Relaxed crystal structures

Ba2YInS5 (Cmc21), relaxed in r2SCAN+rVV10:
{"group": "Cmc2_1", "cell": {"a": 4.12, "b": 17.958, "c": 12.892}, "sites": [["Ba", "4a", 0, 0.8852, 0.324], ["Ba", "4a", 0, 0.1345, 0.1946], ["Y", "4a", 0, 0.7879, -0.0114], ["In", "4a", 0, 0.4521, 0.0651], ["S", "4a", 0, 0.3156, 0.1328], ["S", "4a", 0, 0.2892, 0.8512], ["S", "4a", 0, 0.9492, -0.0436], ["S", "4a", 0, 0.6417, 0.0062], ["S", "4a", 0, 0.5058, 0.2356]]}

LiBa2InS4 (I-4), relaxed in r2SCAN+rVV10:
{"group": "I-4", "cell": {"a": 7.28, "c": 7.896}, "sites": [["In", "2a", 0, 0, 0], ["Ba", "2b", 0, 0, 0.5], ["Li", "2c", 0, 0.5, 0.25], ["Ba", "2d", 0, 0.5, 0.75], ["S", "8g", 0.1754, 0.2409, 0.1493]]}

LiBa2InS4 (Ama2), relaxed in r2SCAN+rVV10:
{"group": "Ama2", "cell": {"a": 9.972, "b": 10.654, "c": 7.788}, "sites": [["Ba", "4a", 0, 0, 0.98], ["Li", "4a", 0, 0, 0.4008], ["Ba", "4b", 0.25, 0.2209, 0.5675], ["In", "4b", 0.25, 0.2685, 0.0659], ["S", "8c", 0.0478, 0.2803, 0.8795], ["S", "4b", 0.25, 0.4548, 0.2501], ["S", "4b", 0.25, 0.0615, 0.222]]}

NaBa2InS4 (Ama2), relaxed in r2SCAN+rVV10:
{"group": "Ama2", "cell": {"a": 10.234, "b": 10.73, "c": 7.552}, "sites": [["Ba", "4a", 0, 0, 0.98], ["Na", "4a", 0, 0, 0.4754], ["Ba", "4b", 0.25, 0.2314, 0.5166], ["In", "4b", 0.25, 0.2653, 0.0153], ["S", "8c", 0.0501, 0.2699, 0.8271], ["S", "4b", 0.25, 0.4557, 0.2021], ["S", "4b", 0.25, 0.0645, 0.1872]]}

KBa2InS4 (Ama2), relaxed in r2SCAN+rVV10:
{"group": "Ama2", "cell": {"a": 10.583, "b": 10.842, "c": 7.542}, "sites": [["Ba", "4a", 0, 0, 0.985], ["K", "4a", 0, 0, 0.494], ["Ba", "4b", 0.25, 0.2311, 0.5012], ["In", "4b", 0.25, 0.2584, 0.0013], ["S", "8c", 0.0574, 0.2549, 0.8082], ["S", "4b", 0.25, 0.4399, 0.2043], ["S", "4b", 0.25, 0.0603, 0.1797]]}

KBa2InS4 (Cmc21), relaxed in r2SCAN+rVV10:
{"group": "Cmc2_1", "cell": {"a": 10.52, "b": 10.928, "c": 7.669}, "sites": [["Ba", "8b", 0.2326, 0.9739, 0.01], ["K", "4a", 0, 0.2871, 0.504], ["In", "4a", 0, 0.2465, 0.0015], ["S", "4a", 0, 0.071, 0.791], ["S", "4a", 0, 0.445, 0.839], ["S", "8b", 0.1922, 0.2311, 0.1905]]}

TlBa2InS4 (Ama2), relaxed in r2SCAN+rVV10:
{"group": "Ama2", "cell": {"a": 10.568, "b": 10.904, "c": 7.53}, "sites": [["Ba", "4a", 0, 0, 0.985], ["Tl", "4a", 0, 0, 0.4952], ["Ba", "4b", 0.25, 0.2238, 0.5095], ["In", "4b", 0.25, 0.2588, 0.0097], ["S", "8c", 0.0575, 0.2568, 0.8156], ["S", "4b", 0.25, 0.4368, 0.2171], ["S", "4b", 0.25, 0.06, 0.1827]]}

Ba2InS3Br (Ama2), relaxed in r2SCAN+rVV10:
{"group": "Ama2", "cell": {"a": 10.546, "b": 10.78, "c": 7.695}, "sites": [["Ba", "4a", 0, 0, 0.982], ["Ba", "4b", 0.25, 0.1996, 0.48], ["In", "4b", 0.25, 0.2503, -0.0487], ["S", "8c", 0.0548, 0.2619, 0.7853], ["Br", "4b", 0.25, 0.4358, 0.1926], ["S", "4b", 0.25, 0.0646, 0.1407]]}

Ba2InS3Cl (Amm2), relaxed in r2SCAN+rVV10:
{"group": "Amm2", "cell": {"a": 4.186, "b": 11.212, "c": 8.791}, "sites": [["In", "2a", 0, 0, 0], ["S", "2b", 0.5, 0, 0.8363], ["S", "4d", 0, 0.1909, 0.137], ["Ba", "4e", 0.5, 0.3004, 0.9114], ["Cl", "2a", 0, 0, 0.4796]]}

Ba2InS3Br (Amm2), relaxed in r2SCAN+rVV10:
{"group": "Amm2", "cell": {"a": 4.203, "b": 11.384, "c": 8.969}, "sites": [["In", "2a", 0, 0, 0], ["S", "2b", 0.5, 0, 0.8394], ["S", "4d", 0, 0.192, 0.1242], ["Ba", "4e", 0.5, 0.2907, 0.892], ["Br", "2a", 0, 0, 0.477]]}

Ba2InBS5 (Pmc21), relaxed in r2SCAN:
{"group": "Pmc2_1", "cell": {"a": 4.184, "b": 8.941, "c": 12.645}, "sites": [["Ba", "2b", 0.5, 0.7405, 0.31], ["Ba", "2b", 0.5, 0.2397, 0.2056], ["B", "2a", 0, 0.4896, 0.9784], ["In", "2a", 0, 0.8786, 0.0275], ["S", "2a", 0, 0.6152, 0.091], ["S", "2a", 0, 0.546, 0.8406], ["S", "2b", 0.5, 0.9379, 0.9292], ["S", "2a", 0, 0.2895, 0.0074], ["S", "2a", 0, -0.0238, 0.2092]]}

Ba2InBS5 (Cm), relaxed in r2SCAN:
{"group": "Cm", "cell": {"a": 9.072, "b": 11.641, "c": 6.27, "beta": 133.72}, "sites": [["Ba", "4b", 0.015, 0.2336, 0.531], ["In", "2a", 0.8659, 0, 0.9026], ["B", "2a", 0.5201, 0, 0.0841], ["S", "4b", -0.0055, 0.1942, 0.0034], ["S", "2a", 0.5092, 0, 0.3701], ["S", "2a", 0.7773, 0, 0.2268], ["S", "2a", 0.2923, 0, 0.7059]]}

Ba2InS3Cl (Cmc21), relaxed in r2SCAN:
{"group": "Cmc2_1", "cell": {"a": 11.036, "b": 12.563, "c": 6.371}, "sites": [["Ba", "8b", 0.2875, 0.1138, 0.99], ["In", "4a", 0, 0.0797, 0.5937], ["S", "4a", 0, 0.1124, -0.015], ["S", "8b", 0.205, 0.1357, 0.4942], ["Cl", "4a", 0, 0.5365, 0.2734]]}

KBa2InS4 (Ama2), relaxed in r2SCAN:
{"group": "Ama2", "cell": {"a": 10.449, "b": 11.19, "c": 7.618}, "sites": [["Ba", "4a", 0, 0, 0.985], ["K", "4a", 0, 0, 0.4884], ["Ba", "4b", 0.25, 0.2307, 0.5172], ["In", "4b", 0.25, 0.257, 0.0212], ["S", "8c", 0.0573, 0.253, 0.8271], ["S", "4b", 0.25, 0.436, 0.218], ["S", "4b", 0.25, 0.0635, 0.1945]]}

RbBa2InS4 (Ama2), relaxed in r2SCAN:
{"group": "Ama2", "cell": {"a": 10.44, "b": 11.529, "c": 7.658}, "sites": [["Ba", "4a", 0, 0, 0.985], ["Rb", "4a", 0, 0, 0.4904], ["Ba", "4b", 0.25, 0.2312, 0.5223], ["In", "4b", 0.25, 0.2528, 0.0305], ["S", "8c", 0.0591, 0.2466, 0.8347], ["S", "4b", 0.25, 0.4258, 0.2312], ["S", "4b", 0.25, 0.0645, 0.2015]]}
